Relaxed crystal structures

Ca5As3H (P63/mcm), relaxed in r2SCAN+rVV10:
{"group": "P6_3/mcm", "cell": {"a": 8.419, "c": 6.603}, "sites": [["Ca", "4d", "1/3", "2/3", 0], ["Ca", "6g", 0.2474, 0, 0.25], ["As", "6g", 0.6094, 0, 0.25], ["H", "2b", 0, 0, 0]]}

Si5As3H (P-3m1), relaxed in r2SCAN+rVV10:
{"group": "P-3m1", "cell": {"a": 7.444, "c": 7.96}, "sites": [["Si", "2c", 0, 0, 0.1462], ["Si", "6i", 0.4978, 0.5022, 0.1466], ["Si", "2d", "1/3", "2/3", 0.7516], ["As", "6i", 0.1664, 0.8336, 0.2792], ["H", "2d", "1/3", "2/3", 0.5645]]}

Cs3Si5H (P63/mmc), relaxed in r2SCAN+rVV10:
{"group": "P6_3/mmc", "cell": {"a": 9.546, "c": 8.204}, "sites": [["Cs", "6h", 0.1501, 0.3002, 0.25], ["Si", "4f", "1/3", "2/3", 0.522], ["Si", "6h", 0.5797, 0.1594, 0.25], ["H", "2a", 0, 0, 0]]}

Si5As3H (C2/m), relaxed in r2SCAN+rVV10:
{"group": "C2/m", "cell": {"a": 16.625, "b": 3.719, "c": 14, "beta": 118.94}, "sites": [["Si", "4i", 0.0806, 0, 0.0413], ["Si", "4i", 0.1478, 0, 0.2324], ["Si", "4i", 0.5947, 0, 0.2826], ["Si", "4i", 0.4347, 0, 0.1911], ["Si", "4i", 0.0237, 0, 0.4337], ["As", "4i", 0.3493, 0, 0.9977], ["As", "4i", 0.6259, 0, 0.4671], ["As", "4i", 0.8865, 0, 0.2592], ["H", "4i", 0.2495, 0, 0.2801]]}

Mg5As3H (P-43m), relaxed in r2SCAN+rVV10:
{"group": "P-43m", "cell": {"a": 5.748}, "sites": [["Mg", "4e", 0.2161, 0.2161, 0.2161], ["Mg", "1b", 0.5, 0.5, 0.5], ["As", "3c", 0, 0.5, 0.5], ["H", "1a", 0, 0, 0]]}

Mg5As3H (R3m), relaxed in r2SCAN+rVV10:
{"group": "R3m", "cell": {"a": 8.495, "c": 11.144}, "sites": [["H", "3a", 0, 0, 0], ["Mg", "3a", 0, 0, 0.4026], ["Mg", "3a", 0, 0, 0.8279], ["Mg", "9b", 0.8301, 0.1699, 0.9861], ["As", "9b", 0.171, 0.829, 0.4168]]}

Si5As3H (P21/m), relaxed in r2SCAN+rVV10:
{"group": "P2_1/m", "cell": {"a": 7.655, "b": 7.425, "c": 6.722, "beta": 94.89}, "sites": [["Si", "2e", 0.4972, 0.25, 0.1848], ["Si", "2e", 0.5062, 0.75, 0.1603], ["Si", "2e", 0.7989, 0.25, 0.2307], ["Si", "4f", 0.8542, 0.9964, 0.0395], ["As", "2e", 0.8117, 0.75, 0.2602], ["As", "4f", 0.6667, 0.0053, 0.7281], ["H", "2e", 0.9011, 0.25, 0.4289]]}

Cs3Ge5H (P63/mmc), relaxed in r2SCAN+rVV10:
{"group": "P6_3/mmc", "cell": {"a": 9.629, "c": 8.236}, "sites": [["Cs", "6h", 0.1483, 0.2966, 0.25], ["Ge", "4f", "1/3", "2/3", 0.5108], ["Ge", "6h", 0.5742, 0.1484, 0.25], ["H", "2a", 0, 0, 0]]}

Ba5As3H (P63/mcm), relaxed in r2SCAN+rVV10:
{"group": "P6_3/mcm", "cell": {"a": 9.434, "c": 7.483}, "sites": [["Ba", "4d", "1/3", "2/3", 0], ["Ba", "6g", 0.2504, 0, 0.25], ["As", "6g", 0.6065, 0, 0.25], ["H", "2b", 0, 0, 0]]}
